Relaxed surfaces of NiIn2 (Cmcm)

Miller indices refer to the conventional cell with roughly a = 6.1 Å, b = 8.7 Å, c = 4.3 Å. A slab's termination, or an adsorbate's site, needn't be the most stable one. Unless it was free, the lattice is the bulk crystal's, which may come from another functional.

A (010) slab (8 In and 4 Ni atoms), relaxed in RPBE:
12
Lattice="4.5138 0 0 0 6.3692 0 0 0 21.0579" pbc="T T F"
In 3.385 1.575 7.17
In 3.385 4.794 7.17
Ni 1.128 0 7.316
In 1.128 1.6 9.346
In 1.128 4.769 9.346
Ni 3.385 3.185 9.582
Ni 1.128 3.185 11.476
In 3.385 1.6 11.712
In 3.385 4.769 11.712
Ni 3.385 0 13.741
In 1.128 1.575 13.888
In 1.128 4.794 13.888

A (010) slab with H added as an adsorbate (1 H, 16 In and 8 Ni atoms), relaxed in RPBE with the first 12 atoms held:
25
Lattice="4.5138 6.3692 0 -4.5138 6.3692 0 0 0 21.0579" pbc="T T F"
In -1.128 4.794 5.92
In 3.385 4.794 5.92
In -1.128 7.944 5.92
In 3.385 7.944 5.92
Ni -3.385 6.369 6.066
Ni 1.128 6.369 6.066
In 1.128 1.6 8.096
In 1.128 4.769 8.096
In 1.128 7.969 8.096
In 1.128 11.139 8.096
Ni -1.128 3.185 8.332
Ni -1.128 9.554 8.332
Ni 1.133 3.169 10.216
Ni 1.134 9.537 10.268
In -1.076 1.575 10.432
In -1.175 7.954 10.437
In -1.079 4.767 10.489
In 3.342 4.757 10.456
Ni -1.146 6.438 12.534
Ni 3.399 6.351 12.492
In 1.155 7.869 12.547
In -3.393 4.81 12.562
In 1.143 4.719 12.743
In 1.075 1.613 12.784
H -1.407 7.365 13.731

A (010) slab with H added as an adsorbate (1 H, 16 In and 8 Ni atoms), relaxed in RPBE with the first 12 atoms held:
25
Lattice="4.5138 6.3692 0 -4.5138 6.3692 0 0 0 21.0579" pbc="T T F"
In -1.128 4.794 5.92
In 3.385 4.794 5.92
In -1.128 7.944 5.92
In 3.385 7.944 5.92
Ni -3.385 6.369 6.066
Ni 1.128 6.369 6.066
In 1.128 1.6 8.096
In 1.128 4.769 8.096
In 1.128 7.969 8.096
In 1.128 11.139 8.096
Ni -1.128 3.185 8.332
Ni -1.128 9.554 8.332
Ni 1.128 3.185 10.227
Ni 1.128 9.554 10.227
In -1.128 1.597 10.439
In -1.128 11.141 10.439
In -1.128 4.777 10.463
In -1.128 7.962 10.463
Ni -1.128 6.369 12.535
Ni 3.385 6.369 12.48
In 1.108 1.579 12.661
In 1.149 4.79 12.661
In 1.149 7.948 12.661
In 1.108 11.16 12.661
H -1.128 6.369 14.036

A (010) slab with H added as an adsorbate (1 H, 16 In and 8 Ni atoms), relaxed in RPBE with the first 12 atoms held:
25
Lattice="4.5138 6.3692 0 -4.5138 6.3692 0 0 0 21.0579" pbc="T T F"
In -1.128 4.794 5.92
In 3.385 4.794 5.92
In -1.128 7.944 5.92
In 3.385 7.944 5.92
Ni -3.385 6.369 6.066
Ni 1.128 6.369 6.066
In 1.128 1.6 8.096
In 1.128 4.769 8.096
In 1.128 7.969 8.096
In 1.128 11.139 8.096
Ni -1.128 3.185 8.332
Ni -1.128 9.554 8.332
Ni 1.083 3.258 10.222
Ni 1.09 9.433 10.242
In 3.395 7.892 10.281
In -1.052 11.099 10.408
In -1.301 4.748 10.621
Ni -3.388 6.436 10.7
In -1.146 7.932 10.661
H -3.792 6.125 12.289
In 1.163 5.165 12.431
Ni 3.631 6.409 12.458
In 1.669 8.312 12.74
In 0.835 2.095 12.895
In -0.339 10.41 13.561

A (010) slab with CO added as an adsorbate (1 C, 16 In, 8 Ni and 1 O atoms), relaxed in RPBE with the first 12 atoms held:
26
Lattice="4.5138 6.3692 0 -4.5138 6.3692 0 0 0 21.0579" pbc="T T F"
In -1.128 4.794 5.92
In 3.385 4.794 5.92
In -1.128 7.944 5.92
In 3.385 7.944 5.92
Ni -3.385 6.369 6.066
Ni 1.128 6.369 6.066
In 1.128 1.6 8.096
In 1.128 4.769 8.096
In 1.128 7.969 8.096
In 1.128 11.139 8.096
Ni -1.128 3.185 8.332
Ni -1.128 9.554 8.332
Ni 1.129 3.185 10.205
Ni 1.128 9.554 10.205
In -1.128 4.786 10.407
In -1.128 7.952 10.407
In -1.128 1.619 10.536
In -1.128 11.121 10.536
Ni -1.128 6.369 12.478
In -3.299 4.752 12.64
In 1.042 4.752 12.64
In -3.298 7.986 12.64
In 1.041 7.986 12.64
Ni 3.385 6.37 12.658
C 3.385 6.371 14.427
O 3.385 6.371 15.591
